Relaxed point defects in Ag2CdSiTeSe3 (P1)

Each is one defect in a periodic cell, named by the atoms that it adds and removes. Nearby atoms may have rearranged, and its site needn't be the most stable one. Unless it was free, the lattice is the bulk crystal's, which may come from another functional.

One interstitial Te atom (Ag12Cd6Se18Si6Te7, charge -3, atomic moments summing to 0.6 μB), loosely relaxed in r2SCAN:
49
Lattice="-3.0583 9.1921 5.703 3.013 -9.2929 5.8446 12.195 0.0171 -0.0486" pbc="T T T"
Se 4.382 -1.753 1.137
Te 7.765 1.642 1.442
Te 1.558 1.892 1.375
Ag 12.371 -1.985 2.071
Cd 9.844 -0.086 2.184
Se 9.781 -2.693 2.522
Ag 6.141 -2.985 2.845
Cd 2.857 -0.268 2.839
Ag 5.881 3.181 2.906
Ag -0.379 3.264 2.928
Se 4.66 1.176 4.175
Se 7.39 -1.237 4.34
Se 10.811 1.274 4.344
Se 1.454 4.427 4.426
Se 10.673 -4.782 4.526
Se 4.768 -4.729 4.459
Se 1.208 -1.519 4.54
Se 7.397 4.54 4.537
Te 8.087 8.226 5.449
Si 0.149 5.918 5.529
Ag 8.95 -3.034 5.631
Si 6.025 -0.039 5.617
Si 12.03 -6.095 5.727
Si 12.086 -0.052 5.71
Ag 2.992 2.447 5.703
Ag 9.097 2.813 5.67
Si 6.12 -6.035 5.806
Ag -1.411 8.726 5.754
Ag 2.965 -3.316 5.878
Si 6.287 6.211 5.896
Te 4.361 4.469 6.874
Se 7.263 1.356 6.986
Te -1.562 4.81 7.024
Se 7.402 -4.676 7.111
Se 13.297 -4.721 7.094
Te 4.44 -1.306 7.115
Se 1.167 1.285 7.134
Te 10.521 -1.344 7.186
Cd 5.937 3.075 8.642
Cd 5.861 -3.144 8.731
Cd -0.08 3.119 8.71
Cd 11.88 -3.146 8.923
Ag 8.636 0.081 8.864
Ag 2.788 0.237 8.917
Se 2.179 -2.278 9.639
Se 10.26 1.883 10.033
Se 7.661 -1.92 10.168
Se 4.388 1.674 10.372
Ag 6.194 -0.198 11.454

One interstitial Ag atom (Ag13Cd6Se18Si6Te6, charge +1), loosely relaxed in r2SCAN:
49
Lattice="-3.0583 9.1921 5.703 3.013 -9.2929 5.8446 12.195 0.0171 -0.0486" pbc="T T T"
Se 10.5 -1.663 1.195
Ag 4.873 1.318 1.213
Se 4.316 -1.628 1.285
Te 1.537 1.805 1.324
Te 7.744 1.712 1.395
Ag 11.996 -2.895 2.947
Ag 5.994 -2.835 2.902
Ag 5.914 3.369 2.88
Cd 9.136 -0.202 2.965
Cd 2.859 -0.096 3.003
Ag -0.162 3.31 2.955
Se 10.939 1.27 4.247
Se 4.694 -4.737 4.322
Se 4.82 1.261 4.275
Se 10.895 -4.889 4.358
Se 7.518 4.647 4.463
Se 1.392 4.712 4.51
Se 1.32 -1.495 4.577
Se 7.476 -1.491 4.562
Si 0.017 6.134 5.64
Si 6.18 6.1 5.604
Si 12.237 -6.175 5.703
Si 6.006 -6.034 5.665
Si 0.015 -0.013 5.73
Si 6.14 -0.028 5.691
Ag 3.171 2.796 5.692
Ag 9.316 2.781 5.674
Ag -2.881 8.958 5.714
Ag 9.291 -3.352 5.807
Ag 3.079 -3.284 5.831
Ag 3.534 8.566 5.975
Se 13.472 -4.776 7.039
Se 7.336 -4.709 7.021
Se 1.303 1.409 6.994
Se 7.419 1.405 6.954
Te 4.58 4.775 7.04
Te 10.656 -1.343 7.135
Te -1.55 4.787 7.083
Te 4.554 -1.331 7.154
Cd 6.044 2.973 8.606
Cd 5.95 -3.161 8.745
Cd 12.057 -3.214 8.681
Ag 2.769 0.116 8.724
Ag 8.972 0.242 8.692
Cd -0.124 2.953 8.654
Se 7.953 -1.904 10.005
Se 1.723 -1.874 10.103
Se 4.268 1.717 10.173
Se 10.531 1.581 10.273

One interstitial Cd atom (Ag12Cd7Se18Si6Te6, charge +2), loosely relaxed in r2SCAN:
49
Lattice="-3.0583 9.1921 5.703 3.013 -9.2929 5.8446 12.195 0.0171 -0.0486" pbc="T T T"
Se 4.413 -1.73 1.264
Se 10.52 -1.704 1.268
Te 1.595 1.629 1.315
Te 7.624 1.677 1.347
Cd 3.042 -0.162 2.929
Cd 9.083 -0.143 2.898
Ag 0.012 3.262 2.86
Ag 5.957 3.253 2.936
Ag 12.035 -2.966 2.984
Ag 5.985 -2.894 2.988
Se 10.911 1.317 4.22
Se 4.92 -5.034 4.322
Se 10.966 -4.989 4.327
Se 4.888 1.176 4.299
Se 1.326 -1.446 4.54
Se 7.562 -1.569 4.56
Se 1.456 4.558 4.564
Se 7.498 4.591 4.551
Si 12.202 -6.316 5.718
Si 6.221 -0.099 5.65
Si -0.029 0.025 5.673
Ag 9.281 2.717 5.741
Si 0.11 6.022 5.683
Si 6.181 6.065 5.701
Ag -2.839 8.784 5.691
Ag 3.296 8.789 5.727
Si 6.227 -6.319 5.775
Ag 9.353 -3.474 5.76
Ag 3.3 2.681 5.76
Cd 3.458 -3.891 6.126
Se 7.443 -4.845 7.043
Se 7.421 1.289 7.022
Se 1.305 1.377 6.999
Se 13.403 -4.877 7.141
Ag 1.889 -1.784 7.141
Te 10.667 -1.396 7.086
Te -1.519 4.728 7.11
Te 4.595 4.718 7.123
Te 4.756 -1.499 7.269
Ag 9.036 0.15 8.728
Cd -0.161 2.868 8.68
Cd 6.027 2.881 8.658
Cd 11.967 -3.201 8.847
Ag 2.916 0.264 8.757
Cd 6.161 -3.4 8.902
Se 1.842 -1.955 10.077
Se 7.967 -1.912 10.111
Se 4.535 1.455 10.339
Se 10.579 1.491 10.336

One interstitial Cd atom (Ag12Cd7Se18Si6Te6, charge +1, atomic moments summing to 0.6 μB), loosely relaxed in r2SCAN:
49
Lattice="-3.0583 9.1921 5.703 3.013 -9.2929 5.8446 12.195 0.0171 -0.0486" pbc="T T T"
Se 4.42 -1.714 1.327
Se 10.487 -1.706 1.257
Te 1.649 1.62 1.301
Te 7.574 1.594 1.292
Cd 9.108 -0.099 2.893
Ag 0.043 3.249 2.89
Ag 6.04 3.271 2.862
Ag 11.945 -2.953 3.046
Cd 3.078 -0.127 2.992
Ag 5.992 -2.877 3.07
Se 10.919 1.357 4.229
Se 4.967 -5.073 4.297
Se 10.857 -4.982 4.335
Se 4.888 1.298 4.307
Se 1.279 -1.389 4.508
Se 7.496 4.642 4.511
Se 7.564 -1.46 4.557
Se 1.425 4.592 4.663
Ag 3.212 8.753 5.627
Si 6.281 -6.378 5.678
Si 12.115 -6.293 5.73
Si 6.256 0.047 5.668
Si -0.026 0.051 5.699
Ag 9.366 2.879 5.686
Si 6.15 6.08 5.669
Ag -2.958 8.893 5.715
Ag 9.303 -3.394 5.76
Ag 3.26 2.69 5.831
Si 0.072 6.076 5.751
Cd 3.877 -4.309 6.636
Ag 2.064 -2.21 6.897
Se 7.453 -4.885 6.991
Se 7.537 1.431 6.962
Se 13.327 -4.903 7.145
Te 10.664 -1.37 7.099
Se 1.298 1.36 7.055
Te 4.579 4.758 7.127
Te 4.815 -1.441 7.165
Te -1.517 4.781 7.209
Ag 2.884 0.009 8.649
Cd 6.002 2.853 8.597
Ag 8.976 0.145 8.724
Cd -0.148 2.882 8.722
Cd 6.066 -3.434 8.832
Cd 12.022 -3.167 8.817
Se 7.91 -1.951 10.049
Se 1.786 -1.91 10.179
Se 4.515 1.361 10.216
Se 10.51 1.522 10.324

One interstitial Si atom (Ag12Cd6Se18Si7Te6, charge +4), loosely relaxed in r2SCAN:
49
Lattice="-3.0583 9.1921 5.703 3.013 -9.2929 5.8446 12.195 0.0171 -0.0486" pbc="T T T"
Ag 6.295 -0.41 0.336
Si 4.761 1.425 1.03
Se 10.513 -1.65 1.107
Se 4.246 -1.684 1.273
Te 1.936 1.663 1.336
Te 7.779 1.703 1.364
Ag 5.732 3.194 2.622
Ag 5.932 -2.89 2.873
Ag 11.967 -2.874 2.863
Ag 0.036 3.072 2.896
Cd 9.239 -0.282 3.003
Cd 3.107 -0.423 3.377
Se 4.551 -4.678 4.31
Se 10.959 1.266 4.294
Se 7.283 4.62 4.311
Se 10.963 -4.828 4.414
Se 4.797 1.333 4.391
Se 7.412 -7.246 4.547
Se 7.424 -1.488 4.484
Se 1.397 4.694 4.469
Se 1.219 -1.606 4.664
Ag 9.188 2.881 5.496
Si -0.047 6.074 5.559
Si 6.105 6.11 5.616
Ag -2.862 9.058 5.631
Si 12.322 -6.17 5.666
Si 5.934 -5.802 5.664
Ag 9.263 -3.229 5.691
Si 6.196 -0.008 5.721
Ag 3.07 2.863 5.736
Si 0.011 -0.021 5.801
Ag 3.003 -3.238 5.943
Se 7.317 -4.524 6.985
Se 7.603 1.321 6.957
Te 10.574 4.786 6.957
Se 13.558 -4.931 7.147
Se 1.362 1.339 7.069
Te 4.59 4.722 7.104
Te 10.676 -1.407 7.174
Te 4.547 -1.247 7.159
Cd -0.172 2.932 8.517
Cd 6.328 3.025 8.484
Cd 12.073 -3.303 8.697
Cd 5.904 -3.071 8.785
Ag 9.026 0.069 8.797
Ag 2.886 0.155 8.895
Se 1.713 -1.875 10.057
Se 7.772 -1.795 10.198
Se 10.601 1.573 10.251

One interstitial Si atom (Ag12Cd6Se18Si7Te6, charge +2), loosely relaxed in r2SCAN:
49
Lattice="-3.0583 9.1921 5.703 3.013 -9.2929 5.8446 12.195 0.0171 -0.0486" pbc="T T T"
Ag -0.021 0.06 0.101
Se 10.562 -1.659 1.303
Se 4.397 -1.598 1.297
Te 7.685 1.82 1.364
Te 1.628 1.867 1.414
Ag 5.939 -3.05 2.833
Cd 2.925 -0.08 2.906
Cd 9.119 -0.053 2.855
Ag 12.158 -2.915 2.994
Ag -0.229 3.205 3.002
Ag 5.975 3.313 2.977
Se 1.133 5.166 4.181
Se 10.908 -4.844 4.315
Se 10.945 1.249 4.314
Se 4.853 -4.894 4.353
Se 7.465 -1.472 4.355
Se 4.925 1.209 4.391
Se 7.564 4.77 4.435
Se 1.445 -1.459 4.596
Si 4.061 3.415 4.719
Ag 1.654 3.052 5.421
Ag 9.235 -3.203 5.555
Ag 9.286 2.872 5.624
Si 6.26 6.222 5.634
Si 6.191 -6.173 5.713
Si 12.218 -6.084 5.736
Si 0.021 -0.096 5.744
Si -0.102 6.39 5.677
Ag 3.129 9.097 5.725
Ag 3.204 -3.361 5.761
Si 6.301 -0.109 5.773
Se 7.581 -4.785 6.903
Se 13.564 -4.743 7.02
Se 7.581 1.337 6.978
Te 4.752 4.62 6.985
Te 4.716 -1.472 7.132
Te 10.655 -1.431 7.103
Se 1.297 1.247 7.139
Te -1.473 4.786 7.051
Cd 6.316 -3.236 8.621
Cd 12.213 -3.149 8.65
Ag 3.037 -0.023 8.704
Cd 6.164 2.772 8.708
Cd -0.08 2.981 8.703
Ag 9.042 0.079 8.777
Se 7.845 -1.787 10.227
Se 1.547 -1.598 10.235
Se 4.423 1.544 10.247
Se 10.474 1.667 10.258

One interstitial Si atom (Ag12Cd6Se18Si7Te6, charge +3, atomic moments summing to 0.7 μB), loosely relaxed in r2SCAN:
49
Lattice="-3.0583 9.1921 5.703 3.013 -9.2929 5.8446 12.195 0.0171 -0.0486" pbc="T T T"
Ag 6.379 -0.483 0.287
Si 4.792 1.369 1.044
Se 10.507 -1.656 1.117
Se 4.266 -1.669 1.259
Te 1.815 1.701 1.341
Te 7.77 1.688 1.325
Ag 5.788 3.202 2.622
Ag 5.956 -2.871 2.872
Ag 11.961 -2.864 2.893
Ag -0.023 3.11 2.916
Cd 9.207 -0.268 2.989
Cd 3.068 -0.303 3.284
Se 4.594 -4.694 4.303
Se 10.93 1.27 4.295
Se 7.332 4.604 4.319
Se 10.949 -4.83 4.406
Se 4.817 1.337 4.404
Se 7.426 -1.479 4.51
Se 1.387 4.68 4.493
Se 1.252 -1.555 4.623
Ag 9.193 2.875 5.541
Si -0.043 6.078 5.58
Si 6.132 6.09 5.603
Ag -2.863 9.032 5.64
Si 12.317 -6.156 5.671
Si 5.941 -5.848 5.679
Ag 9.27 -3.235 5.712
Si 6.175 -0.011 5.741
Si 0.007 -0.018 5.783
Ag 3.086 2.847 5.76
Ag 3.04 -3.227 5.907
Se 7.314 -4.551 6.99
Se 7.569 1.327 6.98
Te -1.616 4.784 7.032
Se 13.555 -4.88 7.114
Se 1.341 1.347 7.068
Te 4.605 4.739 7.098
Te 10.676 -1.388 7.17
Te 4.548 -1.269 7.192
Cd -0.173 2.942 8.546
Cd 6.286 3.02 8.51
Cd 12.066 -3.293 8.677
Cd 5.897 -3.109 8.79
Ag 9.01 0.098 8.793
Ag 2.864 0.154 8.886
Se 1.709 -1.889 10.061
Se 7.824 -1.855 10.13
Se 10.583 1.574 10.257
Se 4.354 1.905 10.256

One interstitial Si atom (Ag12Cd6Se18Si7Te6, charge +1, atomic moments summing to 0.6 μB), relaxed in r2SCAN:
49
Lattice="-3.0583 9.1921 5.703 3.013 -9.2929 5.8446 12.195 0.0171 -0.0486" pbc="T T T"
Ag 6.205 -0.071 0.069
Ag -0.01 0.041 0.128
Se 4.381 -1.583 1.309
Se 10.539 -1.602 1.366
Te 1.657 1.857 1.413
Te 7.604 1.924 1.401
Ag 5.944 -3.084 2.786
Cd 9.018 0.002 2.856
Ag 12.164 -2.847 3.019
Cd 2.99 -0.026 2.998
Ag -0.206 3.173 2.998
Ag 5.91 3.62 2.967
Se 10.969 -4.907 4.228
Se 1.108 5.133 4.216
Se 4.809 -4.908 4.316
Se 7.479 -1.531 4.347
Se 5.103 1.181 4.268
Se 10.912 1.241 4.319
Se 7.642 4.851 4.471
Se 1.456 -1.432 4.64
Si 4.031 3.345 4.725
Ag 9.313 -3.262 5.431
Ag 1.708 2.916 5.413
Si 6.173 -6.166 5.672
Si 12.212 -6.113 5.739
Si 6.283 -0.156 5.743
Si 12.167 -0.091 5.718
Ag 9.277 2.862 5.663
Si 6.295 6.259 5.661
Si -0.097 6.393 5.677
Ag 3.25 -3.345 5.817
Se 7.533 -4.702 6.767
Te 4.752 4.622 6.925
Se 13.572 -4.759 7.008
Se 7.553 1.312 6.964
Te 10.609 -1.499 7.08
Te -1.509 4.827 7.061
Te 4.792 -1.525 7.21
Se 1.177 1.203 7.218
Cd 12.26 -3.121 8.636
Ag 3.037 -0.039 8.638
Ag 9.046 0.08 8.739
Cd 6.116 2.773 8.665
Cd -0.161 2.997 8.707
Cd 6.379 -3.377 8.766
Se 1.562 -1.573 10.24
Se 4.404 1.531 10.224
Se 7.865 -1.759 10.253
Se 10.471 1.622 10.282

Se in place of one Ag atom (Ag11Cd6Se19Si6Te6, charge +3), loosely relaxed in r2SCAN:
48
Lattice="-3.0583 9.1921 5.703 3.013 -9.2929 5.8446 12.195 0.0171 -0.0486" pbc="T T T"
Se 10.443 -1.564 1.196
Se 4.339 -1.665 1.279
Te 7.64 1.607 1.28
Te 1.526 1.798 1.354
Se 5.842 2.823 2.694
Cd 2.795 -0.174 2.846
Ag 5.856 -2.968 2.929
Ag 12.004 -2.716 2.945
Ag -0.211 3.368 2.871
Cd 9.199 -0.223 3.15
Se 10.856 -4.806 4.275
Se 11.032 1.284 4.262
Se 4.781 -4.921 4.366
Se 4.767 1.156 4.353
Se 7.429 -1.576 4.514
Se 1.352 4.661 4.496
Se 1.399 -1.514 4.647
Se 7.531 4.674 4.595
Ag 3.091 8.857 5.586
Si 6.114 -6.246 5.68
Si 12.182 -5.995 5.68
Ag 9.325 -3.22 5.724
Ag 3.098 2.798 5.709
Ag 9.403 2.789 5.663
Si 0.026 6.119 5.66
Si 6.114 6.142 5.67
Ag 3.207 -3.401 5.84
Si 6.235 -0.099 5.769
Si 0.062 -0.036 5.784
Ag -2.796 8.902 5.752
Se 7.456 -4.776 6.937
Se 7.452 1.422 6.932
Se 13.391 -4.668 7.062
Se 1.313 1.403 7.071
Te -1.596 4.815 7.125
Te 4.536 4.759 7.05
Te 4.569 -1.362 7.16
Te 10.628 -1.283 7.191
Cd 5.987 2.942 8.608
Cd -0.198 2.915 8.705
Cd 5.989 -3.253 8.762
Cd 11.987 -3.139 8.771
Ag 2.842 0.151 8.762
Ag 8.911 0.279 8.754
Se 1.762 -1.878 10.1
Se 7.875 -1.861 10.062
Se 4.451 1.537 10.265
Se 10.405 1.608 10.407

Se in place of one Ag atom (Ag11Cd6Se19Si6Te6, charge +1), relaxed in r2SCAN:
48
Lattice="-3.0583 9.1921 5.703 3.013 -9.2929 5.8446 12.195 0.0171 -0.0486" pbc="T T T"
Se 4.46 -1.707 1.265
Se 10.349 -1.714 1.269
Te 1.697 1.623 1.318
Te 7.553 1.787 1.333
Ag -0.208 3.132 2.827
Cd 8.997 -0.05 2.862
Ag 5.927 3.344 2.944
Ag 5.975 -2.927 3.035
Ag 11.934 -2.889 2.99
Cd 3.058 -0.29 3.052
Se 4.746 -4.905 4.341
Se 10.885 1.247 4.262
Se 4.825 1.266 4.287
Se 10.778 -4.81 4.391
Se 1.345 4.637 4.392
Se 7.466 -1.435 4.543
Se 7.473 4.692 4.543
Se 1.318 -1.519 4.597
Se 13.503 -7.532 4.735
Si 6.143 -6.139 5.652
Si -0.008 -0.036 5.725
Si 6.127 -0.004 5.705
Ag 3.103 2.74 5.651
Ag 9.305 2.774 5.728
Si 0.138 6.016 5.749
Si 6.048 6.098 5.659
Se -2.421 8.705 5.743
Ag 3.258 8.919 5.663
Si 12.104 -6.091 5.756
Ag 3.109 -3.42 5.821
Ag 9.174 -3.252 5.81
Se 1.214 1.436 6.999
Se 7.411 1.385 7.011
Se 7.332 -4.791 7.062
Se 13.419 -4.727 7.101
Te 4.539 -1.391 7.098
Te 4.483 4.704 7.055
Te -1.557 4.791 7.136
Te 10.599 -1.289 7.18
Ag 2.966 0.348 8.54
Cd 5.989 2.958 8.624
Cd 5.961 -3.173 8.71
Cd 11.933 -3.189 8.698
Cd -0.23 2.894 8.739
Ag 8.951 0.283 8.837
Se 7.856 -1.884 10.043
Se 1.959 -1.866 10.108
Se 4.425 1.57 10.283

Se in place of one Ag atom (Ag11Cd6Se19Si6Te6, charge +2, atomic moments summing to 0.7 μB), loosely relaxed in r2SCAN:
48
Lattice="-3.0583 9.1921 5.703 3.013 -9.2929 5.8446 12.195 0.0171 -0.0486" pbc="T T T"
Te 7.542 1.658 1.122
Se 4.341 -1.679 1.311
Se 10.402 -1.495 1.271
Te 1.582 1.763 1.394
Se 5.619 2.934 2.295
Ag 11.994 -2.695 2.94
Ag -0.177 3.329 2.877
Ag 5.884 -2.924 3.003
Cd 2.971 -0.094 3.001
Cd 9.039 -0.022 3.086
Se 10.91 -4.842 4.219
Se 4.739 -4.93 4.327
Se 10.946 1.344 4.312
Se 7.454 -1.514 4.543
Se 4.833 1.166 4.472
Se 1.377 -1.471 4.63
Se 1.373 4.606 4.56
Se 7.517 4.693 4.596
Ag 3.073 8.717 5.513
Si 6.063 -6.276 5.62
Ag 9.48 -3.15 5.591
Si 12.195 -6.015 5.685
Ag 9.242 2.853 5.679
Si 0.043 6.11 5.674
Si 6.179 6.15 5.721
Ag 3.148 -3.395 5.82
Si 6.152 -0.126 5.819
Si 0.028 -0.013 5.77
Ag 3.188 2.773 5.792
Ag -2.778 8.852 5.823
Se 7.495 -4.733 6.737
Se 7.422 1.36 7.016
Se 13.394 -4.688 7.081
Se 1.296 1.399 7.061
Te -1.605 4.821 7.13
Te 4.563 4.801 7.102
Te 10.639 -1.282 7.201
Te 4.626 -1.531 7.253
Cd 5.956 2.909 8.617
Ag 2.862 0.091 8.658
Cd -0.217 2.896 8.684
Cd 6.064 -3.339 8.848
Cd 12.005 -3.141 8.8
Ag 8.948 0.28 8.803
Se 1.782 -1.883 10.121
Se 7.949 -1.906 10.057
Se 4.399 1.496 10.234
Se 10.463 1.608 10.43

Se in place of one Cd atom (Ag12Cd5Se19Si6Te6, charge +2), loosely relaxed in r2SCAN:
48
Lattice="-3.0583 9.1921 5.703 3.013 -9.2929 5.8446 12.195 0.0171 -0.0486" pbc="T T T"
Se 10.473 -1.667 1.257
Se 4.373 -1.646 1.277
Te 7.624 1.716 1.345
Te 1.533 1.769 1.395
Ag 12.046 -2.946 2.943
Cd 2.957 -0.109 2.907
Cd 9.093 -0.103 2.939
Ag 5.907 -2.894 3.002
Ag 5.929 3.187 2.978
Ag -0.164 3.282 3.004
Se 10.9 -4.928 4.313
Se 10.919 1.279 4.317
Se 4.747 -4.85 4.394
Se 4.774 1.202 4.4
Se 1.386 -1.49 4.543
Se 7.486 -1.506 4.547
Se 7.428 4.703 4.48
Se 1.347 4.779 4.468
Si 6.028 -6.222 5.694
Si 12.201 -6.203 5.736
Ag 9.351 -3.338 5.714
Si 0.041 -0.049 5.728
Si 6.19 -0.043 5.695
Ag 9.231 2.808 5.714
Ag 3.098 2.866 5.676
Si 6.113 6.134 5.672
Si 0.004 6.206 5.671
Ag -2.968 9.007 5.735
Ag 3.064 9.061 5.679
Ag 3.005 -3.383 5.796
Se 7.504 -4.868 6.965
Se 7.414 1.347 7.024
Se 1.363 1.351 7.011
Se 13.446 -4.823 7.084
Te 10.681 -1.374 7.135
Te -1.476 4.73 7.089
Te 4.516 4.79 7.073
Te 4.61 -1.519 7.181
Se 6.19 -3.276 8.474
Cd 5.968 2.958 8.596
Cd 12.059 -3.232 8.718
Ag 2.84 0.078 8.734
Ag 8.972 0.102 8.75
Cd -0.074 2.88 8.698
Se 1.676 -1.837 10.15
Se 7.78 -1.754 10.205
Se 4.369 1.596 10.245
Se 10.493 1.561 10.273

Se in place of one Cd atom (Ag12Cd5Se19Si6Te6, charge +1, atomic moments summing to 0.7 μB), loosely relaxed in r2SCAN:
48
Lattice="-3.0583 9.1921 5.703 3.013 -9.2929 5.8446 12.195 0.0171 -0.0486" pbc="T T T"
Se 4.302 -1.693 1.348
Se 10.502 -1.677 1.307
Te 7.607 1.729 1.351
Te 1.513 1.781 1.396
Cd 2.941 -0.072 2.935
Cd 9.098 -0.069 2.912
Ag 5.903 3.261 2.933
Ag 5.919 -2.914 3
Ag 12.04 -2.913 3.032
Ag -0.145 3.333 3.06
Se 10.919 -4.962 4.3
Se 10.922 1.29 4.326
Se 4.759 -4.906 4.35
Se 4.747 1.293 4.386
Se 7.468 -1.447 4.5
Se 7.41 4.72 4.492
Se 1.378 4.807 4.494
Se 1.396 -1.473 4.593
Ag 9.373 -3.277 5.613
Si 6.035 -6.281 5.657
Si 12.197 -6.217 5.748
Si 0.029 -0.04 5.75
Si 6.148 0.001 5.657
Ag 9.216 2.806 5.719
Ag 3.002 2.93 5.695
Si -0.002 6.105 5.703
Si 6.11 6.167 5.702
Ag 3.018 -3.458 5.773
Ag -2.943 8.975 5.763
Ag 2.987 9.007 5.78
Se 7.551 -4.903 6.792
Se 7.412 1.332 7.024
Se 13.441 -4.834 7.095
Te 4.64 -1.543 7.094
Te 10.66 -1.378 7.14
Se 1.348 1.331 7.054
Te -1.555 4.728 7.143
Te 4.55 4.774 7.108
Se 6.529 -3.041 8.163
Cd 5.968 2.911 8.622
Cd 12.056 -3.23 8.731
Ag 2.841 -0.043 8.705
Cd -0.12 2.875 8.69
Ag 8.966 0.097 8.775
Se 1.674 -1.885 10.192
Se 4.352 1.502 10.213
Se 7.785 -1.715 10.302
Se 10.5 1.549 10.303

Se in place of one Si atom (Ag12Cd6Se19Si5Te6, charge +2), loosely relaxed in r2SCAN:
48
Lattice="-3.0583 9.1921 5.703 3.013 -9.2929 5.8446 12.195 0.0171 -0.0486" pbc="T T T"
Se 10.482 -1.69 1.223
Se 4.383 -1.6 1.221
Te 7.63 1.728 1.347
Te 1.348 1.802 1.572
Ag 5.851 -2.901 2.931
Cd 9 -0.2 2.855
Cd 2.966 -0.124 2.939
Ag 11.954 -2.927 2.991
Ag 5.928 3.245 2.957
Ag -0.403 3.31 3.169
Se 10.96 1.124 4.18
Se 4.668 -4.8 4.293
Se 4.806 1.247 4.311
Se 10.874 -4.919 4.369
Se 1.392 -1.542 4.523
Se 7.436 -1.526 4.527
Se 7.514 4.644 4.47
Se 1.338 4.693 4.55
Ag 9.437 2.803 5.584
Si 6.153 6.078 5.634
Ag 3.271 8.93 5.623
Si 0.087 -0.094 5.708
Si 6.162 -0.023 5.678
Ag 3.183 2.821 5.71
Si 0.003 6.168 5.676
Se 6.119 -6.194 5.794
Si 12.206 -6.189 5.751
Ag 3.085 -3.299 5.766
Ag 9.282 -3.349 5.801
Ag -2.909 8.997 5.804
Se 7.505 1.387 6.899
Se 1.314 1.376 6.982
Se 13.488 -4.776 7.051
Te 4.577 -1.362 7.149
Te 10.672 -1.36 7.107
Te -1.548 4.795 7.125
Te 4.576 4.759 7.102
Se 7.496 -4.64 7.204
Cd -0.19 2.858 8.645
Cd 6.082 2.891 8.567
Cd 12.079 -3.201 8.71
Ag 2.862 0.168 8.684
Ag 8.963 0.17 8.698
Cd 5.91 -3.162 8.831
Se 7.901 -1.905 10.055
Se 1.703 -1.812 10.151
Se 4.46 1.439 10.214
Se 10.485 1.545 10.303

Se in place of one Si atom (Ag12Cd6Se19Si5Te6, charge +1, atomic moments summing to 0.7 μB), relaxed in r2SCAN:
48
Lattice="-3.0583 9.1921 5.703 3.013 -9.2929 5.8446 12.195 0.0171 -0.0486" pbc="T T T"
Se 4.37 -1.599 1.226
Se 10.471 -1.671 1.251
Te 7.621 1.738 1.367
Te 1.403 1.776 1.487
Ag 5.84 -2.903 2.945
Cd 8.996 -0.171 2.888
Cd 2.949 -0.107 2.928
Ag 11.967 -2.923 2.996
Ag 5.936 3.276 2.983
Ag -0.33 3.345 3.086
Se 10.945 1.172 4.203
Se 4.596 -4.762 4.286
Se 4.817 1.237 4.299
Se 10.874 -4.926 4.362
Se 1.366 -1.502 4.534
Se 7.443 -1.533 4.533
Se 1.365 4.692 4.547
Se 7.52 4.658 4.513
Ag 9.403 2.789 5.605
Ag 3.318 8.883 5.64
Se 6.16 -6.23 5.72
Si 0.051 -0.063 5.722
Si 6.147 -0.042 5.678
Ag 3.21 2.792 5.729
Si 6.159 6.097 5.656
Si 0.021 6.161 5.671
Si 12.194 -6.2 5.754
Ag 9.297 -3.356 5.813
Ag 3.051 -3.291 5.772
Ag -2.899 8.947 5.771
Se 7.465 1.39 6.9
Se 13.454 -4.762 7.044
Se 1.293 1.399 6.992
Te 4.565 -1.38 7.141
Te 10.667 -1.353 7.137
Te -1.56 4.8 7.099
Te 4.576 4.767 7.114
Se 7.5 -4.666 7.206
Cd 6.041 2.878 8.6
Cd 12.063 -3.205 8.732
Ag 2.84 0.165 8.68
Ag 8.946 0.209 8.695
Cd -0.196 2.902 8.651
Cd 5.93 -3.182 8.791
Se 7.922 -1.905 10.05
Se 1.727 -1.834 10.127
Se 4.561 1.325 10.199
Se 10.487 1.55 10.304

Te in place of one Ag atom (Ag11Cd6Se18Si6Te7, charge +3), relaxed in r2SCAN:
48
Lattice="-3.0583 9.1921 5.703 3.013 -9.2929 5.8446 12.195 0.0171 -0.0486" pbc="T T T"
Se 10.43 -1.575 1.209
Se 4.355 -1.696 1.273
Te 7.634 1.696 1.337
Te 1.509 1.81 1.35
Cd 2.731 -0.243 2.762
Ag -0.211 3.368 2.912
Ag 5.871 -2.966 2.957
Ag 11.999 -2.732 2.955
Te 5.824 3.198 2.994
Cd 9.153 -0.203 3.119
Se 11.044 1.245 4.21
Se 4.784 -4.969 4.3
Se 10.858 -4.82 4.268
Se 4.721 1.055 4.353
Se 7.434 -1.568 4.531
Se 1.366 4.651 4.51
Se 1.412 -1.531 4.635
Se 7.643 4.732 4.615
Si 6.09 -6.279 5.642
Ag 3.133 8.858 5.625
Si 12.19 -5.99 5.68
Ag 9.339 -3.242 5.717
Si 0.071 -0.05 5.747
Ag 9.496 2.658 5.75
Ag 3.125 2.757 5.684
Si 0.019 6.097 5.666
Si 6.093 6.157 5.687
Ag 3.25 -3.419 5.777
Si 6.218 -0.114 5.786
Ag -2.84 8.928 5.751
Se 7.356 -4.706 6.875
Se 7.438 1.419 6.937
Se 13.458 -4.68 7.024
Te 4.535 4.746 7.05
Se 1.286 1.403 7.052
Te -1.615 4.799 7.116
Te 4.537 -1.375 7.154
Te 10.636 -1.299 7.159
Cd 5.973 2.923 8.618
Cd 12.113 -3.096 8.688
Ag 2.828 0.175 8.744
Ag 8.94 0.258 8.726
Cd -0.241 2.89 8.688
Cd 5.925 -3.192 8.787
Se 1.777 -1.851 10.128
Se 7.874 -1.861 10.055
Se 4.459 1.509 10.277
Se 10.386 1.59 10.413
